Relaxed surfaces of Sc5AsS6 (P1)

Miller indices refer to the conventional cell with roughly a = 6.4 Å, b = 6.4 Å, c = 6.4 Å, alpha = 99.6°, beta = 99.6°, gamma = 99.6°. A slab's termination, or an adsorbate's site, needn't be the most stable one. Unless it was free, the lattice is the bulk crystal's, which may come from another functional.

A (2-11) slab (4 As, 24 S and 20 Sc atoms), relaxed in r2SCAN with the first 24 atoms held:
48
Lattice="8.4176 0 0 1.69 11.5608 0 0 0 22.9773" pbc="T T F"
S 6.762 4.985 10.078
S 8.353 8.247 10.13
Sc 2.391 9.112 10.118
Sc 7.537 10.695 10.132
S 5.096 1.601 10.167
Sc 7.499 2.485 10.168
S 1.475 3.333 10.18
Sc 9.171 5.815 10.221
As 3.295 6.567 10.17
Sc 5.88 7.361 10.217
S 5.021 9.829 10.168
S 9.944 11.508 10.271
Sc 4.888 1.675 12.746
S 2.532 9.109 12.707
S 2.432 0.81 12.758
S 7.518 2.392 12.797
Sc 1.616 3.258 12.761
S 0.866 5.725 12.796
Sc 3.269 6.609 12.796
S 5.662 7.457 12.808
Sc 4.941 9.939 12.85
As 7.482 10.691 12.799
Sc 10.067 11.485 12.845
S 4.023 4.072 12.899
S 2.64 0.924 7.19
S 4.178 4.161 7.198
As 7.534 2.492 7.459
S 0.859 5.637 7.544
Sc 6.688 4.977 7.609
Sc 3.294 6.606 7.619
S 5.732 7.39 7.591
S 2.663 9.019 7.561
S 7.297 10.797 7.602
Sc 4.993 1.661 7.674
Sc 1.667 3.193 7.708
Sc 4.932 10.074 7.689
Sc 7.491 2.472 15.307
Sc 4.078 4.074 15.348
Sc 9.083 5.873 15.27
Sc 5.785 7.425 15.293
S 8.111 0.058 15.397
S 5.047 1.694 15.378
S 3.284 6.515 15.404
S 5.112 9.801 15.373
Sc 7.505 10.607 15.35
As 1.525 3.378 15.545
S 6.58 4.942 15.685
S 8.098 8.133 15.866

A (12-1) slab (4 As, 24 S and 20 Sc atoms), relaxed in r2SCAN with the first 24 atoms held:
48
Lattice="8.2975 0 0 1.6694 11.7839 0 0 0 22.907" pbc="T T F"
S 4.963 1.583 10.149
S 6.635 5.08 10.066
Sc 5.834 7.489 10.128
Sc 2.565 9.193 10.099
Sc 7.432 10.889 10.09
S 9.933 11.569 10.139
S 1.748 3.408 10.159
Sc 4.228 4.105 10.222
Sc 0.825 5.779 10.184
As 3.342 6.66 10.173
S 8.328 8.318 10.225
S 5.036 9.92 10.221
Sc 5.055 1.59 12.715
Sc 1.624 3.286 12.705
S 2.497 9.26 12.682
Sc 1.695 11.669 12.744
S 2.52 0.714 12.841
S 7.525 2.317 12.837
S 4.125 3.966 12.755
S 0.824 5.763 12.765
S 5.906 7.588 12.775
Sc 8.387 8.285 12.838
Sc 4.983 9.959 12.8
As 7.501 10.84 12.789
As 7.425 2.455 7.066
S 2.469 0.963 7.178
S 5.729 7.277 7.511
Sc 4.942 1.546 7.647
Sc 1.572 3.192 7.643
S 4.132 4.125 7.576
Sc 6.671 4.962 7.597
S 0.878 5.685 7.564
Sc 3.295 6.838 7.591
S 2.505 9.211 7.582
S 7.601 11.078 7.597
Sc 1.77 11.706 7.658
Sc 4.278 4.173 15.233
Sc 0.932 5.809 15.246
Sc 5.729 7.491 15.223
Sc 2.535 0.576 15.32
Sc 7.506 2.391 15.297
S 4.975 9.928 15.332
S 0.128 0.083 15.385
S 4.998 1.71 15.362
S 8.196 8.041 15.36
As 1.739 3.241 15.478
S 6.696 4.915 15.689
S 3.416 6.433 15.713

A (-112) slab (4 As, 24 S and 20 Sc atoms), relaxed in r2SCAN with the first 24 atoms held:
48
Lattice="8.2734 0 0 -1.6327 11.635 0 0 0 23.0933" pbc="T T F"
S 4.211 4.131 10.114
S 5.769 9.059 10.107
Sc 3.28 1.729 10.215
S 0.817 2.457 10.21
Sc 6.644 3.28 10.196
As -0.795 5.813 10.224
Sc -0.006 8.318 10.211
Sc 3.411 9.996 10.178
S 0.918 10.78 10.199
S 5.715 0.87 10.329
Sc 4.902 6.621 10.263
S 2.535 7.575 10.311
S 3.253 1.612 12.764
Sc 0.895 2.549 12.835
S 0.063 8.319 12.771
Sc 5.751 0.871 12.868
S 6.675 3.333 12.856
Sc 7.404 5.917 12.872
S 4.942 6.645 12.867
Sc 2.496 7.467 12.853
As 3.329 10.001 12.881
Sc 0.753 10.809 12.92
S 0.019 0.128 12.968
S 1.566 5.058 12.986
S 1.557 4.681 7.058
S -1.396 11.467 7.099
As 3.323 1.649 7.536
S 6.63 3.394 7.627
S 5.129 6.579 7.554
S -0.069 8.304 7.621
S 3.375 9.954 7.648
Sc 0.759 2.321 7.672
Sc 3.986 4.186 7.651
Sc -0.674 5.759 7.657
Sc 5.754 9.233 7.652
Sc 0.944 10.768 7.67
S 5.791 0.9 15.448
Sc 6.449 3.422 15.388
Sc 1.729 4.987 15.446
S 7.404 5.833 15.434
Sc 5.019 6.888 15.396
S 2.549 7.517 15.433
S 0.73 10.759 15.424
Sc 6.627 11.605 15.442
Sc 3.165 10.074 15.453
As 0.706 2.584 15.653
S 4.222 4.588 16.036
S 5.462 9.328 16.111

A (-111) slab (3 As, 18 S and 15 Sc atoms), relaxed in r2SCAN with the first 12 atoms held:
36
Lattice="8.2734 0 0 2.5162 7.9068 0 0 0 25.9604" pbc="T T F"
As 7.478 5.471 11.36
Sc 4.902 6.219 11.668
S 2.535 7.102 12.034
Sc 8.267 7.834 12.189
S 3.253 0.661 12.34
Sc 0.895 1.52 12.721
S 6.675 2.251 13.005
S 1.566 3.832 13.708
Sc 7.404 4.679 13.889
S 4.942 5.367 14.128
Sc 2.496 6.146 14.392
S 8.336 6.976 14.601
As 3.158 2.537 7.403
Sc 9.163 3.46 8.048
S 6.67 4.09 8.072
S 9.906 5.749 8.249
Sc 4.031 4.765 8.42
Sc 7.543 6.357 8.951
S 5.081 7.033 9.15
S 5.712 0.777 9.768
Sc 3.23 1.554 9.831
S 0.767 2.298 10.259
Sc 6.6 3.079 10.46
S 4.187 3.89 10.734
As 0.827 0.616 15.295
Sc 6.525 1.388 15.585
S 4.135 2.25 15.928
Sc 1.598 2.991 16.212
S 7.342 3.744 16.289
Sc 4.963 4.634 16.467
S 2.531 5.287 16.844
Sc 3.132 7.682 17.724
Sc 3.959 0.703 17.87
S 6.445 0.518 17.985
S 5.395 6.454 18.111
S 1.856 1.84 18.516
